Relaxed surfaces of TeSe2O6 (P21/c)

Miller indices refer to the conventional cell with roughly a = 4.8 Å, b = 8.9 Å, c = 6.8 Å, beta = 106.9°. A slab's termination, or an adsorbate's site, needn't be the most stable one. Unless it was free, the lattice is the bulk crystal's, which may come from another functional.

A (10-2) slab with H added as an adsorbate (1 H, 36 O, 12 Se and 6 Te atoms, net moment 1 μB), relaxed in r2SCAN with the first 34 atoms held:
55
Lattice="8.9007 0 0 0 10.0818 0 0 0 23.276" pbc="T T F"
O 0.278 3.918 5.874
O 4.172 8.958 5.874
O 2.723 4.023 6.945
O 1.728 9.064 6.945
O 1.452 1.766 7.034
O 2.998 6.807 7.034
Te 0.237 0.267 7.202
Se 5.958 1.978 7.23
Se 1.019 3.553 7.245
Te 4.214 5.308 7.202
Se 7.393 7.019 7.23
Se 3.432 8.594 7.245
O 7.585 1.692 7.766
O 5.778 3.528 7.844
O 5.766 6.733 7.766
O 7.573 8.569 7.844
O 5.057 1.017 8.347
O 8.294 6.058 8.347
O 0.432 0.393 9.181
O 4.018 5.434 9.181
O 3.135 3.007 9.818
O 1.315 8.048 9.818
O 1.533 4.982 9.964
O 2.917 10.023 9.964
Te 4.45 1.38 10.388
Se 7.602 3.179 10.37
Se 3.152 4.622 10.406
Te 0 6.421 10.388
Se 5.749 8.22 10.37
Se 1.299 9.663 10.406
O 5.984 2.819 10.812
O 7.367 7.86 10.812
O 7.585 4.794 10.958
O 5.766 9.835 10.958
O 4.891 7.38 11.532
O 8.477 2.349 11.655
O 3.784 2.143 12.489
O 0.545 6.682 12.453
O 1.209 4.129 12.947
O 1.312 1.292 13.216
O 3.278 9.77 13.24
O 2.936 6.006 13.397
Se 5.515 4.738 13.533
Te 8.757 2.572 13.586
Se 3.046 1.27 13.715
Se 1.317 5.724 13.661
Se 7.641 9.353 13.684
O 7.469 1.054 13.835
O 7.031 4.124 13.864
Te 4.486 7.909 13.955
O 5.757 6.307 14.233
O 5.983 9.074 14.425
O 4.636 3.97 14.88
O 8.611 8.963 14.899
H 5.316 3.772 15.541

A (10-2) slab with H added as an adsorbate (1 H, 36 O, 12 Se and 6 Te atoms, net moment 1 μB), relaxed in r2SCAN with the first 34 atoms held:
55
Lattice="8.9007 0 0 0 10.0818 0 0 0 23.276" pbc="T T F"
O 0.278 3.918 5.874
O 4.172 8.958 5.874
O 2.723 4.023 6.945
O 1.728 9.064 6.945
O 1.452 1.766 7.034
O 2.998 6.807 7.034
Te 0.237 0.267 7.202
Se 5.958 1.978 7.23
Se 1.019 3.553 7.245
Te 4.214 5.308 7.202
Se 7.393 7.019 7.23
Se 3.432 8.594 7.245
O 7.585 1.692 7.766
O 5.778 3.528 7.844
O 5.766 6.733 7.766
O 7.573 8.569 7.844
O 5.057 1.017 8.347
O 8.294 6.058 8.347
O 0.432 0.393 9.181
O 4.018 5.434 9.181
O 3.135 3.007 9.818
O 1.315 8.048 9.818
O 1.533 4.982 9.964
O 2.917 10.023 9.964
Te 4.45 1.38 10.388
Se 7.602 3.179 10.37
Se 3.152 4.622 10.406
Te 0 6.421 10.388
Se 5.749 8.22 10.37
Se 1.299 9.663 10.406
O 5.984 2.819 10.812
O 7.367 7.86 10.812
O 7.585 4.794 10.958
O 5.766 9.835 10.958
O 8.508 2.299 11.476
O 4.849 7.446 11.686
O 0.523 6.675 12.47
O 3.945 1.978 12.587
O 3.132 9.59 12.949
O 1.373 1.358 12.968
O 1.443 4.225 13.045
O 3.068 6.222 13.012
Se 3.014 1.03 13.622
Se 1.504 5.825 13.606
Te 4.627 7.74 13.62
Se 7.918 9.327 13.594
Te 8.889 2.549 13.739
Se 5.021 4.476 13.923
O 6.144 8.93 13.905
O 7.682 0.959 14.019
O 5.701 6.168 14.036
O 6.483 3.78 14.715
O 8.669 8.718 14.874
O 3.975 4.358 15.143
H 6.226 3.702 15.648

A (10-2) slab (36 O, 12 Se and 6 Te atoms), relaxed in r2SCAN with the first 34 atoms held:
54
Lattice="8.9007 0 0 0 10.0818 0 0 0 23.276" pbc="T T F"
O 0.278 3.918 5.874
O 4.172 8.958 5.874
O 2.723 4.023 6.945
O 1.728 9.064 6.945
O 1.452 1.766 7.034
O 2.998 6.807 7.034
Te 0.237 0.267 7.202
Se 5.958 1.978 7.23
Se 1.019 3.553 7.245
Te 4.214 5.308 7.202
Se 7.393 7.019 7.23
Se 3.432 8.594 7.245
O 7.585 1.692 7.766
O 5.778 3.528 7.844
O 5.766 6.733 7.766
O 7.573 8.569 7.844
O 5.057 1.017 8.347
O 8.294 6.058 8.347
O 0.432 0.393 9.181
O 4.018 5.434 9.181
O 3.135 3.007 9.818
O 1.315 8.048 9.818
O 1.533 4.982 9.964
O 2.917 10.023 9.964
Te 4.45 1.38 10.388
Se 7.602 3.179 10.37
Se 3.152 4.622 10.406
Te 0 6.421 10.388
Se 5.749 8.22 10.37
Se 1.299 9.663 10.406
O 5.984 2.819 10.812
O 7.367 7.86 10.812
O 7.585 4.794 10.958
O 5.766 9.835 10.958
O 8.535 2.37 11.626
O 4.812 7.412 11.624
O 3.856 1.729 12.417
O 0.59 6.773 12.417
O 1.303 4.262 12.939
O 3.14 9.301 12.949
O 1.342 1.054 13.045
O 3.103 6.093 13.045
Se 5.496 4.268 13.541
Se 7.849 9.313 13.545
Se 2.966 0.775 13.558
Te 8.679 2.507 13.594
Se 1.477 5.814 13.556
Te 4.667 7.547 13.594
O 7.435 1.013 13.743
O 5.909 6.05 13.74
O 7.211 3.814 13.83
O 6.135 8.852 13.841
O 4.771 3.889 14.917
O 8.586 8.94 14.915

A (10-2) slab (36 O, 12 Se and 6 Te atoms), relaxed in HSE06+D4 with the first 34 atoms held:
54
Lattice="8.9007 0 0 0 10.0818 0 0 0 23.276" pbc="T T F"
O 0.278 3.918 5.874
O 4.172 8.958 5.874
O 2.723 4.023 6.945
O 1.728 9.064 6.945
O 1.452 1.766 7.034
O 2.998 6.807 7.034
Te 0.237 0.267 7.202
Se 5.958 1.978 7.23
Se 1.019 3.553 7.245
Te 4.214 5.308 7.202
Se 7.393 7.019 7.23
Se 3.432 8.594 7.245
O 7.585 1.692 7.766
O 5.778 3.528 7.844
O 5.766 6.733 7.766
O 7.573 8.569 7.844
O 5.057 1.017 8.347
O 8.294 6.058 8.347
O 0.432 0.393 9.181
O 4.018 5.434 9.181
O 3.135 3.007 9.818
O 1.315 8.048 9.818
O 1.533 4.982 9.964
O 2.917 10.023 9.964
Te 4.45 1.38 10.388
Se 7.602 3.179 10.37
Se 3.152 4.622 10.406
Te 0 6.421 10.388
Se 5.749 8.22 10.37
Se 1.299 9.663 10.406
O 5.984 2.819 10.812
O 7.367 7.86 10.812
O 7.585 4.794 10.958
O 5.766 9.835 10.958
O 8.533 2.375 11.605
O 4.818 7.416 11.605
O 3.843 1.689 12.384
O 0.607 6.729 12.384
O 1.344 1.053 13.014
O 1.314 4.251 12.973
O 3.106 6.094 13.014
O 3.136 9.292 12.973
Se 2.953 0.767 13.534
Se 5.501 4.237 13.49
Se 1.497 5.808 13.534
Se 7.85 9.277 13.49
Te 8.667 2.463 13.553
Te 4.684 7.504 13.553
O 7.452 0.961 13.675
O 5.899 6.002 13.675
O 7.188 3.753 13.78
O 6.163 8.794 13.78
O 4.766 3.873 14.857
O 8.585 8.914 14.857

A (10-2) slab with H added as an adsorbate (1 H, 36 O, 12 Se and 6 Te atoms, net moment 1 μB), relaxed in HSE06+D4 with the first 34 atoms held:
55
Lattice="8.9007 0 0 0 10.0818 0 0 0 23.276" pbc="T T F"
O 0.278 3.918 5.874
O 4.172 8.958 5.874
O 2.723 4.023 6.945
O 1.728 9.064 6.945
O 1.452 1.766 7.034
O 2.998 6.807 7.034
Te 0.237 0.267 7.202
Se 5.958 1.978 7.23
Se 1.019 3.553 7.245
Te 4.214 5.308 7.202
Se 7.393 7.019 7.23
Se 3.432 8.594 7.245
O 7.585 1.692 7.766
O 5.778 3.528 7.844
O 5.766 6.733 7.766
O 7.573 8.569 7.844
O 5.057 1.017 8.347
O 8.294 6.058 8.347
O 0.432 0.393 9.181
O 4.018 5.434 9.181
O 3.135 3.007 9.818
O 1.315 8.048 9.818
O 1.533 4.982 9.964
O 2.917 10.023 9.964
Te 4.45 1.38 10.388
Se 7.602 3.179 10.37
Se 3.152 4.622 10.406
Te 0 6.421 10.388
Se 5.749 8.22 10.37
Se 1.299 9.663 10.406
O 5.984 2.819 10.812
O 7.367 7.86 10.812
O 7.585 4.794 10.958
O 5.766 9.835 10.958
O 4.901 7.378 11.521
O 8.475 2.368 11.641
O 3.786 2.024 12.444
O 0.564 6.64 12.416
O 1.207 4.112 12.954
O 1.314 1.3 13.162
O 3.206 9.712 13.313
O 2.929 5.983 13.384
Se 5.568 4.723 13.457
Te 8.755 2.564 13.554
Se 1.319 5.702 13.635
Se 7.625 9.368 13.598
Se 3.007 1.227 13.692
O 7.471 1.05 13.774
O 7.079 4.119 13.8
Te 4.496 7.873 13.893
O 5.773 6.283 14.144
O 5.981 9.066 14.291
O 4.701 3.943 14.779
O 8.58 8.953 14.809
H 5.37 3.745 15.449

A (001) slab (24 O, 8 Se and 4 Te atoms), relaxed in r2SCAN with the first 20 atoms held:
36
Lattice="4.9296 0 0 0 8.9007 0 0 0 28.7566" pbc="T T F"
O 4.855 4.883 10.872
O 3.818 0.432 11.133
O 2.958 2.917 11.412
Se 2.396 1.299 11.498
O 2.153 5.766 12.024
Te 3.743 4.45 12.69
O 0.404 3.135 13.356
Se 0.162 7.602 13.882
O 4.528 5.984 13.969
O 3.669 8.468 14.248
O 2.632 4.018 14.509
O 1.772 1.533 14.788
Se 1.209 3.152 14.874
O 0.967 7.585 15.401
Te 2.557 0 16.066
O 4.147 1.315 16.732
Se 3.905 5.749 17.258
O 3.342 7.367 17.345
O 2.482 4.883 17.624
O 1.446 0.432 17.885
Se 2.687 7.056 7.537
O 2.187 5.531 7.618
O 1.265 8.04 7.973
O 3.602 7.205 9.077
Te 4.924 8.751 9.379
O 1.534 1.21 10.024
Se 1.306 5.808 10.533
O 0.732 7.519 10.747
O 0.639 3.069 18.01
Se 0.065 1.358 18.223
O 4.766 5.66 18.732
Te 1.377 4.301 19.378
O 2.698 2.755 19.679
O 0.106 3.59 20.783
O 4.113 1.08 21.139
Se 3.614 2.606 21.22

A (001) slab (24 O, 8 Se and 4 Te atoms), relaxed in r2SCAN with the first 18 atoms held:
36
Lattice="4.9296 0 0 0 8.9007 0 0 0 28.7566" pbc="T T F"
Se 2.687 7.056 6.287
O 2.187 5.531 6.368
O 1.265 8.04 6.723
O 3.602 7.205 7.827
Te 4.924 8.751 8.129
O 1.534 1.21 8.774
Se 1.306 5.808 9.283
O 0.732 7.519 9.497
O 4.855 4.883 9.622
O 3.818 0.432 9.883
Se 2.396 1.299 10.248
O 2.958 2.917 10.162
O 2.153 5.766 10.774
Te 3.743 4.45 11.44
O 0.404 3.135 12.106
Se 0.162 7.602 12.632
O 4.528 5.984 12.719
O 3.669 8.468 12.998
O 2.699 3.805 13.221
Se 1.177 3.134 13.64
O 1.49 1.457 13.664
O 0.968 7.578 14.228
Te 2.4 8.836 14.918
O 3.948 1.498 15.797
Se 3.749 5.686 15.91
O 3.121 7.29 16.141
O 2.337 4.762 16.157
O 1.287 0.386 16.585
O 0.696 3.051 16.818
Se 0.004 1.424 17.116
O 4.553 5.548 17.401
Te 1.382 4.389 18.054
O 2.814 2.999 18.462
O 0.269 3.643 19.566
Se 3.64 2.925 20.062
O 3.942 1.354 20.177

A (001) slab with CO added as an adsorbate (1 C, 49 O, 16 Se and 8 Te atoms), relaxed in r2SCAN with the first 36 atoms held:
74
Lattice="-9.8591 0 0 -4.9296 -8.9007 0 0 0 28.7566" pbc="T T F"
Se -7.172 -1.845 6.287
Se -2.243 -1.845 6.287
O -7.672 -3.37 6.368
O -2.742 -3.37 6.368
O -8.594 -0.86 6.723
O -3.664 -0.86 6.723
O -6.257 -1.696 7.827
O -1.327 -1.696 7.827
Te -9.865 -0.15 8.129
Te -4.935 -0.15 8.129
O -13.255 -7.691 8.774
O -8.325 -7.691 8.774
Se -8.553 -3.092 9.283
Se -3.624 -3.092 9.283
O -9.127 -1.382 9.497
O -4.198 -1.382 9.497
O -9.934 -4.018 9.622
O -5.004 -4.018 9.622
O -10.971 -8.468 9.883
O -6.041 -8.468 9.883
Se -12.393 -7.602 10.248
Se -7.464 -7.602 10.248
O -11.83 -5.984 10.162
O -6.901 -5.984 10.162
O -7.706 -3.135 10.774
O -2.776 -3.135 10.774
Te -11.045 -4.45 11.44
Te -6.116 -4.45 11.44
O -9.455 -5.766 12.106
O -4.526 -5.766 12.106
Se -9.697 -1.299 12.632
Se -4.768 -1.299 12.632
O -10.26 -2.917 12.719
O -5.331 -2.917 12.719
O -6.19 -0.432 12.998
O -1.261 -0.432 12.998
O -12.087 -5.101 13.218
O -7.159 -5.108 13.222
Se -8.685 -5.765 13.641
Se -3.754 -5.762 13.642
O -13.313 -7.438 13.678
O -8.385 -7.446 13.674
O -8.89 -1.326 14.227
O -3.96 -1.321 14.229
Te -7.463 -0.071 14.926
Te -2.531 -0.06 14.916
O -10.854 -7.418 15.841
O -5.911 -7.39 15.796
Se -11.028 -3.205 15.905
Se -6.114 -3.218 15.902
O -7.537 -4.14 16.128
O -6.749 -1.614 16.137
O -1.807 -1.609 16.145
O -2.567 -4.141 16.168
O -13.524 -8.554 16.588
O -8.563 -8.515 16.59
O -4.174 -5.885 16.809
O -9.165 -5.848 16.82
Se -9.842 -7.478 17.139
Se -4.925 -7.483 17.113
O -5.335 -3.378 17.394
O -10.202 -3.332 17.389
Te -8.451 -4.501 18.03
Te -3.528 -4.541 18.062
O -7.021 -5.895 18.433
O -11.926 -5.867 18.485
O -4.622 -5.371 19.551
O -9.547 -5.238 19.578
Se -6.226 -5.974 20.049
Se -11.095 -5.952 20.09
C -1.414 -2.458 20.14
O -6.012 -7.556 20.21
O -10.8 -7.525 20.195
O -10.399 -1.804 20.411

A (001) slab (48 O, 16 Se and 8 Te atoms), relaxed in r2SCAN with the first 36 atoms held:
72
Lattice="-9.8591 0 0 -4.9296 -8.9007 0 0 0 28.7566" pbc="T T F"
Se -7.172 -1.845 6.287
Se -2.243 -1.845 6.287
O -7.672 -3.37 6.368
O -2.742 -3.37 6.368
O -8.594 -0.86 6.723
O -3.664 -0.86 6.723
O -6.257 -1.696 7.827
O -1.327 -1.696 7.827
Te -9.865 -0.15 8.129
Te -4.935 -0.15 8.129
O -13.255 -7.691 8.774
O -8.325 -7.691 8.774
Se -8.553 -3.092 9.283
Se -3.624 -3.092 9.283
O -9.127 -1.382 9.497
O -4.198 -1.382 9.497
O -9.934 -4.018 9.622
O -5.004 -4.018 9.622
O -10.971 -8.468 9.883
O -6.041 -8.468 9.883
Se -12.393 -7.602 10.248
Se -7.464 -7.602 10.248
O -11.83 -5.984 10.162
O -6.901 -5.984 10.162
O -7.706 -3.135 10.774
O -2.776 -3.135 10.774
Te -11.045 -4.45 11.44
Te -6.116 -4.45 11.44
O -9.455 -5.766 12.106
O -4.526 -5.766 12.106
Se -9.697 -1.299 12.632
Se -4.768 -1.299 12.632
O -10.26 -2.917 12.719
O -5.331 -2.917 12.719
O -6.19 -0.432 12.998
O -1.261 -0.432 12.998
O -12.088 -5.096 13.218
O -7.158 -5.106 13.221
Se -8.684 -5.768 13.64
Se -3.753 -5.762 13.641
O -13.304 -7.438 13.674
O -8.38 -7.448 13.668
O -8.89 -1.324 14.226
O -3.961 -1.323 14.227
Te -7.46 -0.066 14.922
Te -2.531 -0.063 14.916
O -10.851 -7.415 15.821
O -5.913 -7.4 15.796
Se -11.039 -3.213 15.91
Se -6.115 -3.219 15.903
O -7.534 -4.133 16.145
O -6.737 -1.613 16.137
O -1.808 -1.611 16.14
O -2.593 -4.136 16.152
O -13.513 -8.535 16.586
O -8.569 -8.518 16.588
O -9.164 -5.853 16.815
O -4.208 -5.868 16.808
Se -9.849 -7.48 17.129
Se -4.927 -7.481 17.114
O -10.239 -3.356 17.404
O -5.314 -3.37 17.393
Te -8.476 -4.512 18.046
Te -3.543 -4.522 18.047
O -7.039 -5.898 18.447
O -11.956 -5.891 18.462
O -9.574 -5.269 19.565
O -4.65 -5.291 19.554
Se -11.141 -5.959 20.069
Se -6.222 -5.977 20.052
O -5.944 -7.551 20.18
O -10.859 -7.532 20.205

A (001) slab (48 O, 16 Se and 8 Te atoms), relaxed in HSE06+D4 with the first 36 atoms held:
72
Lattice="-9.8591 0 0 -4.9296 -8.9007 0 0 0 28.7566" pbc="T T F"
Se -7.172 -1.845 6.287
Se -2.243 -1.845 6.287
O -7.672 -3.37 6.368
O -2.742 -3.37 6.368
O -8.594 -0.86 6.723
O -3.664 -0.86 6.723
O -6.257 -1.696 7.827
O -1.327 -1.696 7.827
Te -9.865 -0.15 8.129
Te -4.935 -0.15 8.129
O -13.255 -7.691 8.774
O -8.325 -7.691 8.774
Se -8.553 -3.092 9.283
Se -3.624 -3.092 9.283
O -9.127 -1.382 9.497
O -4.198 -1.382 9.497
O -9.934 -4.018 9.622
O -5.004 -4.018 9.622
O -10.971 -8.468 9.883
O -6.041 -8.468 9.883
Se -12.393 -7.602 10.248
Se -7.464 -7.602 10.248
O -11.83 -5.984 10.162
O -6.901 -5.984 10.162
O -7.706 -3.135 10.774
O -2.776 -3.135 10.774
Te -11.045 -4.45 11.44
Te -6.116 -4.45 11.44
O -9.455 -5.766 12.106
O -4.526 -5.766 12.106
Se -9.697 -1.299 12.632
Se -4.768 -1.299 12.632
O -10.26 -2.917 12.719
O -5.331 -2.917 12.719
O -6.19 -0.432 12.998
O -1.261 -0.432 12.998
O -12.099 -5.072 13.173
O -7.169 -5.072 13.173
O -13.223 -7.428 13.61
O -8.293 -7.428 13.61
Se -8.661 -5.775 13.607
Se -3.732 -5.775 13.607
O -8.879 -1.3 14.174
O -3.95 -1.3 14.174
Te -7.415 -0.051 14.846
Te -2.485 -0.051 14.846
O -10.783 -7.449 15.665
O -5.853 -7.449 15.665
Se -11.053 -3.244 15.812
Se -6.124 -3.244 15.812
O -6.685 -1.633 16.005
O -1.755 -1.633 16.005
O -7.552 -4.112 16.082
O -2.623 -4.112 16.082
O -13.464 -8.474 16.524
O -8.534 -8.474 16.524
O -9.172 -5.86 16.715
O -4.243 -5.86 16.715
Se -9.833 -7.48 17.011
Se -4.903 -7.48 17.011
O -10.245 -3.389 17.291
O -5.315 -3.389 17.291
Te -8.514 -4.519 17.946
Te -3.585 -4.519 17.946
O -12.005 -5.893 18.342
O -7.076 -5.893 18.342
O -9.639 -5.286 19.426
O -4.71 -5.286 19.426
Se -11.177 -6.013 19.909
Se -6.247 -6.013 19.909
O -10.876 -7.579 19.988
O -5.947 -7.579 19.988

A (10-2) slab (36 O, 12 Se and 6 Te atoms), relaxed in r2SCAN with the first 18 atoms held:
54
Lattice="8.9007 0 0 0 10.0818 0 0 0 23.276" pbc="T T F"
O 0.432 0.393 9.189
O 4.018 5.434 9.189
O 3.135 3.007 9.825
O 1.315 8.048 9.825
O 1.533 4.982 9.972
O 2.917 10.023 9.972
Te 4.45 1.38 10.395
Se 7.602 3.179 10.378
Se 3.152 4.622 10.413
Te 0 6.421 10.395
Se 5.749 8.22 10.378
Se 1.299 9.663 10.413
O 5.984 2.819 10.819
O 7.367 7.86 10.819
O 7.585 4.794 10.966
O 5.766 9.835 10.966
O 8.468 2.368 11.602
O 4.883 7.409 11.602
O 0.282 3.889 5.875
O 4.17 8.982 5.879
O 2.72 4.045 6.937
O 3.025 6.816 7.022
O 1.72 9.043 6.959
O 1.485 1.761 7.066
Te 0.26 0.275 7.206
Se 5.963 1.984 7.232
Se 1.032 3.556 7.248
Te 4.237 5.305 7.213
Se 7.402 7.015 7.243
Se 3.441 8.594 7.25
O 7.591 1.708 7.757
O 5.781 3.539 7.846
O 5.777 6.719 7.793
O 7.581 8.56 7.854
O 5.07 1.021 8.35
O 8.313 6.056 8.356
O 3.85 1.731 12.427
O 0.592 6.79 12.448
O 1.313 4.28 12.935
O 3.128 9.298 12.94
O 1.327 1.055 13.026
O 3.125 6.116 13.004
Se 5.47 4.252 13.544
Se 7.865 9.291 13.546
Se 2.948 0.773 13.551
Te 8.645 2.492 13.584
Se 1.497 5.825 13.554
Te 4.662 7.536 13.578
O 7.417 1.005 13.722
O 7.195 3.809 13.836
O 5.881 6.028 13.769
O 6.177 8.801 13.854
O 4.743 3.859 14.915
O 8.614 8.963 14.921

A (10-2) slab with H2O added as an adsorbate (2 H, 37 O, 12 Se and 6 Te atoms), relaxed in r2SCAN with the first 18 atoms held:
57
Lattice="8.9007 0 0 0 10.0818 0 0 0 23.276" pbc="T T F"
O 0.282 3.889 5.865
O 4.17 8.982 5.869
O 2.72 4.045 6.927
O 1.72 9.043 6.948
O 3.025 6.816 7.012
O 1.485 1.761 7.056
Te 0.26 0.275 7.196
Se 5.963 1.984 7.222
Se 1.032 3.556 7.238
Te 4.237 5.305 7.203
Se 7.402 7.015 7.233
Se 3.441 8.594 7.24
O 7.591 1.708 7.747
O 5.781 3.539 7.836
O 5.777 6.719 7.782
O 7.581 8.56 7.844
O 5.07 1.021 8.34
O 8.313 6.056 8.346
O 0.438 0.374 9.145
O 4.095 5.42 9.158
O 0.882 7.902 9.472
O 1.497 5.228 9.65
O 2.932 3.153 10.006
O 2.742 9.497 10.169
Se 7.158 3.229 10.268
Te 8.895 6.389 10.286
Te 4.308 1.288 10.41
Se 3.014 4.757 10.379
Se 1.119 9.397 10.387
Se 5.678 8.268 10.489
O 6.875 4.766 10.716
O 7.259 7.982 10.906
O 5.648 9.947 10.948
O 5.688 2.543 10.985
O 8.351 2.632 11.468
O 4.768 7.544 11.809
O 1.184 7.226 11.952
O 3.89 1.513 12.423
O 1.18 4.747 12.644
O 1.285 0.991 12.763
Se 1.47 6.233 13.336
O 3.011 9.19 13.251
Te 8.627 2.656 13.401
O 3.212 6.187 13.374
Se 2.786 0.751 13.531
Se 7.83 9.5 13.544
O 7.372 1.197 13.598
Se 5.498 4.37 13.64
Te 4.669 7.642 13.77
O 7.255 3.959 13.859
O 5.919 6.128 13.888
O 6.201 8.998 13.913
O 4.832 3.918 15.023
O 8.608 9.297 14.955
H 8.867 0.74 15.748
O 0.121 1.703 15.889
H 0.921 1.789 16.416

A (10-2) slab with H2O added as an adsorbate (2 H, 37 O, 12 Se and 6 Te atoms), relaxed in r2SCAN with the first 18 atoms held:
57
Lattice="8.9007 0 0 0 10.0818 0 0 0 23.276" pbc="T T F"
O 0.282 3.889 5.865
O 4.17 8.982 5.869
O 2.72 4.045 6.927
O 1.72 9.043 6.948
O 3.025 6.816 7.012
O 1.485 1.761 7.056
Te 0.26 0.275 7.196
Se 5.963 1.984 7.222
Se 1.032 3.556 7.238
Te 4.237 5.305 7.203
Se 7.402 7.015 7.233
Se 3.441 8.594 7.24
O 7.591 1.708 7.747
O 5.781 3.539 7.836
O 5.777 6.719 7.782
O 7.581 8.56 7.844
O 5.07 1.021 8.34
O 8.313 6.056 8.346
O 0.42 0.36 9.15
O 4.088 5.428 9.152
O 0.912 7.886 9.483
O 1.486 5.212 9.659
O 2.947 3.15 9.976
O 2.758 9.519 10.112
Se 7.123 3.291 10.252
Te 8.892 6.395 10.294
Te 4.315 1.301 10.421
Se 3.011 4.751 10.372
Se 5.706 8.308 10.428
Se 1.143 9.397 10.376
O 6.8 4.816 10.704
O 7.283 8 10.869
O 5.702 2.558 10.995
O 5.668 9.974 10.954
O 8.375 2.724 11.439
O 4.77 7.583 11.707
O 1.188 7.161 11.972
O 3.882 1.578 12.428
O 1.237 1.187 12.645
O 1.242 4.668 12.669
O 2.863 9.307 13.18
Te 8.641 2.632 13.346
O 3.271 6.145 13.314
Se 1.53 6.166 13.346
Se 2.717 0.837 13.496
Se 7.918 9.467 13.521
O 7.398 1.186 13.562
Se 5.523 4.4 13.614
O 5.982 6.163 13.712
Te 4.715 7.64 13.698
O 7.221 3.963 13.816
O 6.316 8.911 13.957
O 8.779 9.318 14.87
O 4.905 4.11 15.083
H 4.474 5.609 15.877
O 4.271 6.547 16.1
H 4.914 6.795 16.773

A (10-2) slab with H2O added as an adsorbate (2 H, 37 O, 12 Se and 6 Te atoms), relaxed in r2SCAN with the first 18 atoms held:
57
Lattice="8.9007 0 0 0 10.0818 0 0 0 23.276" pbc="T T F"
O 0.282 3.889 5.865
O 4.17 8.982 5.869
O 2.72 4.045 6.927
O 1.72 9.043 6.948
O 3.025 6.816 7.012
O 1.485 1.761 7.056
Te 0.26 0.275 7.196
Se 5.963 1.984 7.222
Se 1.032 3.556 7.238
Te 4.237 5.305 7.203
Se 7.402 7.015 7.233
Se 3.441 8.594 7.24
O 7.591 1.708 7.747
O 5.781 3.539 7.836
O 5.777 6.719 7.782
O 7.581 8.56 7.844
O 5.07 1.021 8.34
O 8.313 6.056 8.346
O 0.433 0.385 9.152
O 4.102 5.41 9.159
O 0.865 7.92 9.495
O 1.504 5.276 9.613
O 2.886 3.165 9.98
O 2.733 9.503 10.176
Se 7.193 3.118 10.308
Te 8.899 6.381 10.3
Te 4.267 1.299 10.387
Se 2.996 4.762 10.372
Se 1.108 9.409 10.396
Se 5.625 8.285 10.468
O 7.015 4.669 10.749
O 7.186 7.979 10.915
O 5.592 9.966 10.948
O 5.648 2.562 10.961
O 8.29 2.41 11.555
O 4.674 7.55 11.764
O 1.154 7.15 11.979
O 3.841 1.579 12.4
O 1.14 4.63 12.454
O 1.259 1.068 12.87
O 2.985 9.254 13.22
Se 1.437 6.054 13.305
O 3.165 6.086 13.343
Te 8.661 2.637 13.446
Se 7.763 9.476 13.502
Se 2.813 0.802 13.564
Se 5.537 4.425 13.561
Te 4.622 7.659 13.722
O 7.243 3.99 13.82
O 5.925 6.176 13.819
O 6.067 9.043 13.848
O 7.469 1.183 13.918
O 8.565 8.926 14.775
O 4.844 3.973 14.95
H 3.076 3.854 15.089
O 2.109 3.754 15.224
H 2.002 3.767 16.18

A (10-2) slab (36 O, 12 Se and 6 Te atoms), relaxed in r2SCAN with the first 18 atoms held:
54
Lattice="8.9007 0 0 0 10.0818 0 0 0 23.276" pbc="T T F"
O 0.282 3.889 5.865
O 4.17 8.982 5.869
O 2.72 4.045 6.927
O 1.72 9.043 6.948
O 3.025 6.816 7.012
O 1.485 1.761 7.056
Te 0.26 0.275 7.196
Se 5.963 1.984 7.222
Se 1.032 3.556 7.238
Te 4.237 5.305 7.203
Se 7.402 7.015 7.233
Se 3.441 8.594 7.24
O 7.591 1.708 7.747
O 5.781 3.539 7.836
O 5.777 6.719 7.782
O 7.581 8.56 7.844
O 5.07 1.021 8.34
O 8.313 6.056 8.346
O 0.433 0.377 9.149
O 4.095 5.422 9.158
O 0.867 7.906 9.483
O 1.495 5.242 9.646
O 2.923 3.162 10.001
O 2.739 9.496 10.156
Se 7.16 3.192 10.282
Te 8.887 6.385 10.294
Te 4.287 1.284 10.41
Se 3.007 4.765 10.38
Se 1.117 9.401 10.389
Se 5.632 8.259 10.472
O 6.892 4.732 10.713
O 7.208 7.953 10.891
O 5.616 9.939 10.939
O 5.686 2.527 10.988
O 8.345 2.562 11.507
O 4.706 7.544 11.786
O 1.16 7.19 11.957
O 3.878 1.54 12.413
O 1.158 4.695 12.607
O 1.269 1.066 12.771
O 2.972 9.234 13.215
Se 1.444 6.177 13.336
Te 8.625 2.662 13.415
O 3.174 6.158 13.376
Se 2.778 0.782 13.534
Se 7.796 9.494 13.451
Se 5.499 4.395 13.618
O 7.416 1.209 13.782
O 7.261 4.002 13.808
Te 4.655 7.661 13.752
O 5.913 6.161 13.851
O 6.139 9.017 13.854
O 8.648 9.041 14.73
O 4.866 3.94 15.013

A (10-2) slab with H added as an adsorbate (1 H, 36 O, 12 Se and 6 Te atoms, net moment 1 μB), relaxed in RPBE with the first 36 atoms held:
55
Lattice="9.1714 0 0 0 10.1586 0 0 0 24.7243" pbc="T T F"
O 0.395 3.996 5.978
O 4.191 9.075 5.978
O 2.891 3.949 7.087
O 1.695 9.028 7.087
O 1.47 1.709 7.16
O 3.115 6.788 7.16
Se 1.133 3.584 7.363
Se 3.452 8.663 7.363
Te 0.242 0.24 7.547
Te 4.344 5.319 7.547
Se 6.206 1.903 7.813
Se 7.551 6.983 7.813
O 7.933 1.72 8.213
O 6.029 3.528 8.218
O 5.824 6.8 8.213
O 7.728 8.608 8.218
O 5.401 1.031 9.124
O 8.357 6.11 9.124
O 0.675 0.35 9.532
O 3.91 5.43 9.532
O 3.197 2.949 10.423
O 1.389 8.028 10.423
O 1.456 4.894 10.568
O 3.13 9.973 10.568
Se 3.158 4.633 10.877
Se 1.428 9.712 10.877
Te 4.586 1.372 11.112
Te 0 6.451 11.112
Se 7.743 3.189 11.348
Se 6.014 8.268 11.348
O 6.042 2.928 11.656
O 7.715 8.007 11.656
O 7.783 4.874 11.802
O 5.974 9.953 11.802
O 8.496 2.393 12.693
O 5.261 7.472 12.693
O 0.912 6.685 13.126
O 3.952 1.838 13.287
O 1.394 1.28 14.102
O 3.196 9.524 14.084
O 3.403 6.143 14.165
O 1.576 4.263 14.264
Se 3.161 0.991 14.544
Se 1.678 5.949 14.521
Te 4.862 7.782 14.669
Se 8.137 9.404 14.892
Te 0.107 2.53 15.004
O 6.266 9.152 15.044
O 6.15 6.326 15.179
Se 5.81 4.534 15.266
O 8.101 0.937 15.565
O 7.23 4.054 15.952
O 8.762 8.535 16.117
O 4.686 4.504 16.704
H 5.285 4.44 17.477
